Relaxed structures from a DFT study of the coherent interface of Cu(111) with two sheets of h-BN

They can include metastable forms and reference structures, such as a clean host or a free molecule. Learned potentials proposed many of the starting structures, and made any amorphous part.

A periodic cell (B24Cu83N24), relaxed in r2SCAN+rVV10 with the first 36 atoms held:
131
Lattice="7.5523 4.3603 0 -7.5523 4.3603 0 -1.2587 0.7267 21.7757" pbc="T T T"
Cu -1.233 2.163 1.446
Cu 1.284 2.163 1.446
Cu -5.009 4.343 1.446
Cu -2.492 4.343 1.446
Cu 0.025 4.343 1.446
Cu 2.543 4.343 1.446
Cu 5.06 4.343 1.446
Cu -3.751 6.523 1.446
Cu -1.233 6.523 1.446
Cu 1.284 6.523 1.446
Cu 3.802 6.523 1.446
Cu 0.025 8.703 1.446
B -1.233 2.163 20.107
B 1.284 2.163 20.107
N -2.492 2.889 20.099
N 0.025 2.889 20.099
N 2.543 2.889 20.099
B -5.009 4.343 20.107
B -2.492 4.343 20.107
B 0.025 4.343 20.107
B 2.543 4.343 20.107
B 5.06 4.343 20.107
N -6.268 5.07 20.099
N -3.751 5.07 20.099
N -1.233 5.07 20.099
N 1.284 5.07 20.099
N 3.802 5.07 20.099
N 6.319 5.07 20.099
B -3.751 6.523 20.107
B -1.233 6.523 20.107
B 1.284 6.523 20.107
B 3.802 6.523 20.107
N -2.492 7.25 20.099
N 0.025 7.25 20.099
N 2.543 7.25 20.099
B 0.025 8.703 20.107
Cu 0.027 1.436 3.479
Cu -3.751 3.616 3.483
Cu -1.234 3.615 3.479
Cu 1.284 3.617 3.479
Cu 3.802 3.617 3.479
Cu -5.009 5.796 3.481
Cu -2.493 5.796 3.479
Cu 0.026 5.797 3.481
Cu 2.543 5.797 3.483
Cu 5.06 5.797 3.481
Cu -1.232 7.976 3.479
Cu 1.285 7.976 3.483
Cu -2.492 2.888 5.533
Cu 0.025 2.89 5.525
Cu 2.542 2.891 5.526
Cu -6.267 5.071 5.533
Cu -3.752 5.071 5.533
Cu -1.235 5.069 5.526
Cu 1.282 5.07 5.533
Cu 3.803 5.07 5.533
Cu 6.32 5.069 5.526
Cu 0.025 7.249 5.533
Cu -2.492 7.25 5.525
Cu 2.543 7.25 5.536
Cu -1.23 2.159 7.583
Cu 1.285 2.169 7.583
Cu -5.01 4.343 7.592
Cu -2.496 4.342 7.584
Cu 0.019 4.342 7.583
Cu 2.542 4.347 7.584
Cu 5.065 4.342 7.583
Cu -3.753 6.529 7.583
Cu -1.238 6.519 7.583
Cu 1.284 6.524 7.592
Cu 3.8 6.524 7.592
Cu 0.028 8.702 7.584
Cu 0.033 1.431 9.637
Cu -1.243 3.612 9.638
Cu 1.283 3.627 9.638
Cu 3.801 3.627 9.638
Cu -5.01 5.795 9.637
Cu -2.502 5.792 9.638
Cu 0.027 5.798 9.637
Cu 5.057 5.798 9.637
Cu -1.225 7.972 9.637
Cu -3.767 3.608 9.656
Cu 2.542 5.815 9.656
Cu 1.299 7.968 9.656
Cu -2.52 2.89 11.675
Cu 0.024 2.89 11.677
Cu 2.542 2.889 11.678
Cu -6.256 5.047 11.674
Cu -3.765 5.047 11.674
Cu -1.234 5.071 11.678
Cu 1.297 5.093 11.674
Cu 3.787 5.093 11.675
Cu 6.317 5.071 11.678
Cu -2.493 7.25 11.677
Cu 0.051 7.251 11.674
Cu -1.241 2.17 13.701
Cu 1.282 2.153 13.701
Cu -5.01 4.316 13.663
Cu -2.498 4.34 13.698
Cu 0.034 4.347 13.701
Cu 2.542 4.35 13.698
Cu 5.05 4.347 13.701
Cu -3.75 6.514 13.701
Cu -1.226 6.53 13.701
Cu 1.307 6.537 13.663
Cu 3.777 6.537 13.664
Cu 0.03 8.7 13.698
N -1.236 2.164 16.808
N 1.282 2.164 16.808
B -2.495 2.891 16.806
B 0.023 2.891 16.798
B 2.54 2.891 16.801
N -5.012 4.344 16.822
N -2.495 4.344 16.811
N 0.023 4.345 16.808
N 2.54 4.344 16.811
N 5.058 4.344 16.808
B -6.27 5.07 16.806
B -3.754 5.07 16.806
B -1.236 5.071 16.801
B 1.282 5.072 16.806
B 3.799 5.072 16.806
B 6.317 5.071 16.801
N -3.753 6.524 16.808
N -1.236 6.525 16.808
N 1.282 6.525 16.822
N 3.799 6.525 16.821
B -2.494 7.251 16.798
B 0.024 7.251 16.806
B 2.54 7.251 16.813
N 0.023 8.705 16.811

A periodic cell (B24Cu85N24), relaxed in r2SCAN+rVV10 with the first 36 atoms held:
133
Lattice="7.5523 4.3603 0 -7.5523 4.3603 0 -1.2587 0.7267 21.7757" pbc="T T T"
Cu -1.234 2.162 1.446
Cu 1.284 2.162 1.446
Cu -5.01 4.342 1.446
Cu -2.492 4.342 1.446
Cu 0.025 4.342 1.446
Cu 2.543 4.342 1.446
Cu 5.06 4.342 1.446
Cu -3.751 6.523 1.446
Cu -1.234 6.523 1.446
Cu 1.284 6.523 1.446
Cu 3.801 6.523 1.446
Cu 0.025 8.703 1.446
B -1.234 2.162 20.107
B 1.284 2.162 20.107
N -2.492 2.889 20.099
N 0.025 2.889 20.099
N 2.543 2.889 20.099
B -5.01 4.342 20.107
B -2.492 4.342 20.107
B 0.025 4.342 20.107
B 2.543 4.342 20.107
B 5.06 4.342 20.107
N -6.268 5.069 20.099
N -3.751 5.069 20.099
N -1.234 5.069 20.099
N 1.284 5.069 20.099
N 3.801 5.069 20.099
N 6.319 5.069 20.099
B -3.751 6.523 20.107
B -1.234 6.523 20.107
B 1.284 6.523 20.107
B 3.801 6.523 20.107
N -2.492 7.249 20.099
N 0.025 7.249 20.099
N 2.543 7.249 20.099
B 0.025 8.703 20.107
Cu 0.027 1.435 3.459
Cu -3.75 3.615 3.46
Cu -1.233 3.614 3.46
Cu 1.284 3.615 3.46
Cu 3.802 3.617 3.459
Cu -5.008 5.796 3.46
Cu -2.491 5.795 3.459
Cu 0.025 5.795 3.459
Cu 2.542 5.796 3.46
Cu 5.06 5.795 3.459
Cu -1.233 7.976 3.457
Cu 1.285 7.977 3.459
Cu -2.493 2.886 5.489
Cu 0.028 2.886 5.489
Cu 2.544 2.891 5.489
Cu -6.264 5.071 5.49
Cu -3.748 5.068 5.489
Cu -1.233 5.064 5.49
Cu 1.282 5.068 5.489
Cu 3.798 5.071 5.49
Cu 6.319 5.069 5.484
Cu -2.492 7.249 5.484
Cu 0.026 7.249 5.484
Cu 2.542 7.252 5.489
Cu -1.233 2.159 7.522
Cu 1.292 2.166 7.53
Cu -7.522 4.344 7.514
Cu -5.001 4.346 7.53
Cu -2.492 4.333 7.53
Cu 0.026 4.333 7.53
Cu 2.536 4.346 7.53
Cu 5.057 4.344 7.514
Cu -3.747 6.524 7.522
Cu -1.233 6.517 7.514
Cu 1.282 6.524 7.522
Cu 3.795 6.527 7.53
Cu 0.037 1.438 9.549
Cu -6.259 3.623 9.549
Cu 3.794 3.623 9.55
Cu -2.489 5.785 9.549
Cu 0.024 5.784 9.549
Cu 5.05 5.798 9.55
Cu -1.232 7.975 9.528
Cu -3.75 3.615 9.593
Cu -1.233 3.596 9.572
Cu 1.285 3.615 9.593
Cu -4.992 5.805 9.572
Cu 2.528 5.805 9.573
Cu -1.233 0.713 11.54
Cu -2.496 7.246 11.54
Cu 0.031 7.246 11.54
Cu -5.024 2.9 11.627
Cu -2.494 2.869 11.626
Cu 0.029 2.869 11.626
Cu 2.559 2.901 11.626
Cu -1.232 5.037 11.578
Cu -6.24 5.084 11.578
Cu -3.732 5.076 11.626
Cu 1.267 5.076 11.627
Cu 3.776 5.084 11.58
Cu -7.478 4.37 13.514
Cu 5.016 4.368 13.518
Cu -1.233 6.466 13.514
Cu -1.232 2.132 13.661
Cu 1.308 2.17 13.653
Cu -2.487 4.318 13.653
Cu 0.022 4.318 13.654
Cu -4.99 4.357 13.654
Cu 2.527 4.357 13.654
Cu -3.724 6.536 13.661
Cu 1.259 6.537 13.662
Cu 3.781 6.529 13.654
Cu -1.223 7.97 15.27
N 1.278 2.164 16.949
N -5.015 4.344 16.95
N -2.497 4.346 16.949
N 0.021 4.346 16.95
N 2.54 4.344 16.95
N 3.799 6.525 16.95
N -1.238 2.172 17.006
B -2.497 2.894 16.95
B 0.022 2.894 16.95
B 2.536 2.891 16.95
B -6.264 5.076 16.98
B -3.757 5.069 16.95
B -1.238 5.062 16.98
B 1.282 5.069 16.951
B 3.789 5.076 16.981
N -3.762 6.521 17.006
N 1.287 6.521 17.009
B 2.541 7.251 16.951
B -1.238 0.732 17.083
N 5.054 4.346 17.087
N -1.238 6.523 17.086
B -2.515 7.242 17.083
B 0.04 7.241 17.085
N 0.022 8.706 17.086

A periodic cell (B24Cu85N24), relaxed in r2SCAN+rVV10 with the first 36 atoms held:
133
Lattice="7.5523 4.3603 0 -7.5523 4.3603 0 -1.2587 0.7267 21.7757" pbc="T T T"
Cu -1.233 2.163 1.446
Cu 1.284 2.163 1.446
Cu -5.009 4.343 1.446
Cu -2.492 4.343 1.446
Cu 0.026 4.343 1.446
Cu 2.543 4.343 1.446
Cu 5.061 4.343 1.446
Cu -3.751 6.523 1.446
Cu -1.233 6.523 1.446
Cu 1.284 6.523 1.446
Cu 3.802 6.523 1.446
Cu 0.026 8.704 1.446
B -1.233 2.163 20.107
B 1.284 2.163 20.107
N -2.492 2.89 20.099
N 0.026 2.89 20.099
N 2.543 2.89 20.099
B -5.009 4.343 20.107
B -2.492 4.343 20.107
B 0.026 4.343 20.107
B 2.543 4.343 20.107
B 5.061 4.343 20.107
N -6.268 5.07 20.099
N -3.751 5.07 20.099
N -1.233 5.07 20.099
N 1.284 5.07 20.099
N 3.802 5.07 20.099
N 6.319 5.07 20.099
B -3.751 6.523 20.107
B -1.233 6.523 20.107
B 1.284 6.523 20.107
B 3.802 6.523 20.107
N -2.492 7.25 20.099
N 0.026 7.25 20.099
N 2.543 7.25 20.099
B 0.026 8.704 20.107
Cu 0.026 1.436 3.46
Cu -3.749 3.615 3.459
Cu -1.233 3.615 3.459
Cu 1.284 3.617 3.46
Cu 3.801 3.616 3.459
Cu -5.009 5.797 3.459
Cu -2.491 5.796 3.457
Cu 0.026 5.797 3.459
Cu 2.544 5.796 3.46
Cu 5.061 5.795 3.46
Cu -1.231 7.976 3.459
Cu 1.286 7.977 3.46
Cu -2.491 2.885 5.49
Cu 0.024 2.889 5.489
Cu 2.54 2.892 5.491
Cu -6.266 5.072 5.489
Cu -3.75 5.069 5.485
Cu -1.232 5.069 5.484
Cu 1.284 5.072 5.489
Cu 3.801 5.067 5.489
Cu 6.322 5.067 5.489
Cu -2.491 7.25 5.485
Cu 2.547 7.249 5.489
Cu 0.03 7.252 5.49
Cu -1.232 2.154 7.53
Cu 1.278 2.166 7.531
Cu -7.519 4.347 7.53
Cu -5.006 4.344 7.522
Cu -2.491 4.338 7.514
Cu 0.025 4.344 7.522
Cu 2.537 4.347 7.531
Cu 5.061 4.339 7.522
Cu -3.754 6.525 7.514
Cu -1.228 6.525 7.514
Cu 1.293 6.527 7.53
Cu 3.802 6.514 7.53
Cu -3.747 3.605 9.549
Cu -1.234 3.605 9.549
Cu -2.49 5.796 9.528
Cu 0.035 5.803 9.549
Cu -1.221 7.979 9.549
Cu 0.027 1.436 9.593
Cu -6.25 3.626 9.572
Cu 1.27 3.625 9.574
Cu 3.792 3.619 9.55
Cu -5.016 5.804 9.55
Cu 2.544 5.796 9.593
Cu 5.062 5.777 9.572
Cu -3.754 5.067 11.541
Cu -1.227 5.067 11.539
Cu -2.491 7.254 11.541
Cu -4.989 2.897 11.626
Cu -2.49 2.857 11.577
Cu 0.009 2.896 11.627
Cu 2.519 2.903 11.582
Cu 3.8 5.05 11.626
Cu 6.323 5.049 11.626
Cu -6.251 5.082 11.626
Cu 1.27 5.081 11.627
Cu 0.055 7.265 11.577
Cu -2.492 4.285 13.512
Cu -3.792 6.547 13.523
Cu -1.183 6.553 13.512
Cu -1.236 2.139 13.653
Cu 1.269 2.178 13.655
Cu 2.523 4.349 13.655
Cu 5.062 4.314 13.661
Cu -7.502 4.351 13.653
Cu -4.983 4.357 13.661
Cu 0 4.358 13.662
Cu 1.304 6.538 13.653
Cu 3.807 6.498 13.653
Cu -2.468 5.783 15.27
B -1.24 0.716 16.95
N -1.24 2.169 16.95
B -6.278 5.074 16.95
B 3.793 5.077 16.95
N 1.276 6.527 16.95
N 3.794 6.529 16.949
B 2.534 7.252 16.95
N 0.017 8.707 16.949
N 1.278 2.166 16.95
B -2.499 2.884 16.98
B 0.02 2.892 16.952
B 2.527 2.899 16.981
N -5.023 4.344 17.005
N 0.025 4.343 17.011
N 2.537 4.347 16.95
N 5.053 4.355 17.005
B 1.28 5.074 16.952
B 0.027 7.259 16.98
N -2.499 4.346 17.087
B -3.776 5.065 17.083
B -1.222 5.063 17.087
N -3.76 6.529 17.088
N -1.239 6.529 17.087
B -2.5 7.275 17.083

A slab (B24Cu84N24), relaxed in r2SCAN+rVV10 with the first 36 atoms held:
132
Lattice="7.5523 4.3603 0 -7.5523 4.3603 0 0 0 31.6579" pbc="T T F"
B -1.234 2.165 9.777
B 1.283 2.165 9.777
N -2.493 2.891 9.77
N 0.024 2.891 9.77
N 2.542 2.891 9.77
B -5.011 4.345 9.777
B -2.493 4.345 9.777
B 0.024 4.345 9.777
B 2.542 4.345 9.777
B 5.059 4.345 9.777
N -6.269 5.072 9.77
N -3.752 5.072 9.77
N -1.234 5.072 9.77
N 1.283 5.072 9.77
N 3.801 5.072 9.77
N 6.318 5.072 9.77
B -3.752 6.525 9.777
B -1.234 6.525 9.777
B 1.283 6.525 9.777
B 3.801 6.525 9.777
N -2.493 7.252 9.77
N 0.024 7.252 9.77
N 2.542 7.252 9.77
B 0.024 8.705 9.777
Cu -2.493 2.891 12.892
Cu 0.024 2.891 12.892
Cu 2.542 2.891 12.892
Cu -6.269 5.072 12.892
Cu -3.752 5.072 12.892
Cu -1.234 5.072 12.892
Cu 1.283 5.072 12.892
Cu 3.801 5.072 12.892
Cu 6.318 5.072 12.892
Cu -2.493 7.252 12.892
Cu 0.024 7.252 12.892
Cu 2.542 7.252 12.892
N -1.234 2.165 6.478
N 1.283 2.165 6.478
B -2.493 2.891 6.481
B 0.024 2.891 6.481
B 2.542 2.891 6.481
N -5.011 4.345 6.478
N -2.493 4.345 6.478
N 0.024 4.345 6.478
N 2.542 4.345 6.478
N 5.059 4.345 6.478
B -6.269 5.072 6.481
B -3.752 5.072 6.481
B -1.234 5.072 6.481
B 1.283 5.072 6.481
B 3.801 5.072 6.481
B 6.318 5.072 6.481
N -3.752 6.525 6.478
N -1.234 6.525 6.478
N 1.283 6.525 6.478
N 3.801 6.525 6.478
B -2.493 7.252 6.481
B 0.024 7.252 6.481
B 2.542 7.252 6.481
N 0.024 8.705 6.478
Cu -1.234 2.165 14.925
Cu 1.283 2.165 14.925
Cu -5.011 4.345 14.925
Cu -2.493 4.345 14.925
Cu 0.024 4.345 14.925
Cu 2.542 4.345 14.925
Cu 5.059 4.345 14.925
Cu -3.752 6.525 14.925
Cu -1.234 6.525 14.925
Cu 1.283 6.525 14.925
Cu 3.801 6.525 14.925
Cu 0.024 8.705 14.925
Cu 0.024 1.438 16.972
Cu -3.752 3.618 16.972
Cu -1.234 3.618 16.972
Cu 1.283 3.618 16.972
Cu 3.801 3.618 16.972
Cu -5.011 5.798 16.972
Cu -2.493 5.798 16.972
Cu 0.024 5.798 16.972
Cu 2.542 5.798 16.972
Cu 5.059 5.798 16.972
Cu -1.234 7.979 16.972
Cu 1.283 7.979 16.972
Cu -2.493 2.891 19.025
Cu 0.024 2.891 19.025
Cu 2.542 2.891 19.025
Cu -6.269 5.072 19.025
Cu -3.752 5.072 19.025
Cu -1.234 5.072 19.025
Cu 1.283 5.072 19.025
Cu 3.801 5.072 19.025
Cu 6.318 5.072 19.025
Cu -2.493 7.252 19.025
Cu 0.024 7.252 19.025
Cu 2.542 7.252 19.025
Cu -1.234 2.165 21.079
Cu 1.283 2.165 21.079
Cu -5.011 4.345 21.079
Cu -2.493 4.345 21.079
Cu 0.024 4.345 21.079
Cu 2.542 4.345 21.079
Cu 5.059 4.345 21.079
Cu -3.752 6.525 21.079
Cu -1.234 6.525 21.079
Cu 1.283 6.525 21.079
Cu 3.801 6.525 21.079
Cu 0.024 8.705 21.079
Cu 0.024 1.438 23.128
Cu -3.752 3.618 23.128
Cu -1.234 3.618 23.128
Cu 1.283 3.618 23.128
Cu 3.801 3.618 23.128
Cu -5.011 5.798 23.128
Cu -2.493 5.798 23.128
Cu 0.024 5.798 23.128
Cu 2.542 5.798 23.128
Cu 5.059 5.798 23.128
Cu -1.234 7.979 23.128
Cu 1.283 7.979 23.128
Cu -2.493 2.891 25.166
Cu 0.024 2.891 25.166
Cu 2.542 2.891 25.166
Cu -6.269 5.072 25.166
Cu -3.752 5.072 25.166
Cu -1.234 5.072 25.166
Cu 1.283 5.072 25.166
Cu 3.801 5.072 25.166
Cu 6.318 5.072 25.166
Cu -2.493 7.252 25.166
Cu 0.024 7.252 25.166
Cu 2.542 7.252 25.166

A slab (B24Cu84N24), relaxed in r2SCAN+rVV10 with the first 36 atoms held:
132
Lattice="7.5523 4.3603 0 -7.5523 4.3603 0 0 0 32.7428" pbc="T T F"
B -1.231 2.163 12.895
B 1.287 2.163 12.895
N -2.489 2.89 12.888
N 0.028 2.89 12.888
N 2.545 2.89 12.888
B -5.007 4.343 12.895
B -2.489 4.343 12.895
B 0.028 4.343 12.895
B 2.545 4.343 12.895
B 5.063 4.343 12.895
N -6.266 5.07 12.888
N -3.748 5.07 12.888
N -1.231 5.07 12.888
N 1.287 5.07 12.888
N 3.804 5.07 12.888
N 6.322 5.07 12.888
B -3.748 6.523 12.895
B -1.231 6.523 12.895
B 1.287 6.523 12.895
B 3.804 6.523 12.895
N -2.489 7.25 12.888
N 0.028 7.25 12.888
N 2.545 7.25 12.888
B 0.028 8.704 12.895
Cu -2.489 2.89 16.01
Cu 0.028 2.89 16.01
Cu 2.545 2.89 16.01
Cu -6.266 5.07 16.01
Cu -3.748 5.07 16.01
Cu -1.231 5.07 16.01
Cu 1.287 5.07 16.01
Cu 3.804 5.07 16.01
Cu 6.322 5.07 16.01
Cu -2.489 7.25 16.01
Cu 0.028 7.25 16.01
Cu 2.545 7.25 16.01
Cu -1.231 2.116 6.436
Cu 1.287 2.116 6.436
Cu -5.007 4.296 6.436
Cu -2.489 4.296 6.436
Cu 0.028 4.296 6.436
Cu 2.545 4.296 6.436
Cu 5.063 4.296 6.436
Cu -3.748 6.476 6.436
Cu -1.231 6.476 6.436
Cu 1.287 6.476 6.436
Cu 3.804 6.476 6.436
Cu 0.028 8.656 6.436
N -1.231 2.15 9.622
N 1.287 2.15 9.622
B -2.489 2.877 9.614
B 0.028 2.877 9.614
B 2.545 2.877 9.614
N -5.007 4.33 9.622
N -2.489 4.33 9.622
N 0.028 4.33 9.622
N 2.545 4.33 9.622
N 5.063 4.33 9.622
B -6.266 5.057 9.614
B -3.748 5.057 9.614
B -1.231 5.057 9.614
B 1.287 5.057 9.614
B 3.804 5.057 9.614
B 6.322 5.057 9.614
N -3.748 6.51 9.622
N -1.231 6.51 9.622
N 1.287 6.51 9.622
N 3.804 6.51 9.622
B -2.489 7.237 9.614
B 0.028 7.237 9.614
B 2.545 7.237 9.614
N 0.028 8.691 9.622
Cu -3.748 2.163 18.044
Cu -1.231 2.163 18.044
Cu 1.287 2.163 18.044
Cu -7.524 4.343 18.044
Cu -5.007 4.343 18.044
Cu -2.489 4.343 18.044
Cu 0.028 4.343 18.044
Cu 2.545 4.343 18.044
Cu 5.063 4.343 18.044
Cu -3.748 6.524 18.044
Cu -1.231 6.524 18.044
Cu 1.287 6.524 18.044
Cu -2.489 1.437 20.094
Cu 0.028 1.437 20.094
Cu -6.266 3.617 20.094
Cu -3.748 3.617 20.094
Cu -1.231 3.617 20.094
Cu 1.287 3.617 20.094
Cu 3.804 3.617 20.094
Cu -5.007 5.797 20.094
Cu -2.489 5.797 20.094
Cu 0.028 5.797 20.094
Cu 2.545 5.797 20.094
Cu -1.231 7.977 20.094
Cu -1.231 0.71 22.147
Cu -5.007 2.89 22.147
Cu -2.489 2.89 22.147
Cu 0.028 2.89 22.147
Cu 2.545 2.89 22.147
Cu -6.266 5.07 22.147
Cu -3.748 5.07 22.147
Cu -1.231 5.07 22.147
Cu 1.287 5.07 22.147
Cu 3.804 5.07 22.147
Cu -2.489 7.25 22.147
Cu 0.028 7.25 22.147
Cu -3.748 2.163 24.199
Cu -1.231 2.163 24.199
Cu 1.287 2.163 24.199
Cu -7.524 4.343 24.199
Cu -5.007 4.343 24.199
Cu -2.489 4.343 24.199
Cu 0.028 4.343 24.199
Cu 2.545 4.343 24.199
Cu 5.063 4.343 24.199
Cu -3.748 6.524 24.199
Cu -1.231 6.524 24.199
Cu 1.287 6.524 24.199
Cu -2.489 1.437 26.238
Cu 0.028 1.437 26.238
Cu -6.266 3.617 26.238
Cu -3.748 3.617 26.238
Cu -1.231 3.617 26.238
Cu 1.287 3.617 26.238
Cu 3.804 3.617 26.238
Cu -5.007 5.797 26.238
Cu -2.489 5.797 26.238
Cu 0.028 5.797 26.238
Cu 2.545 5.797 26.238
Cu -1.231 7.977 26.238
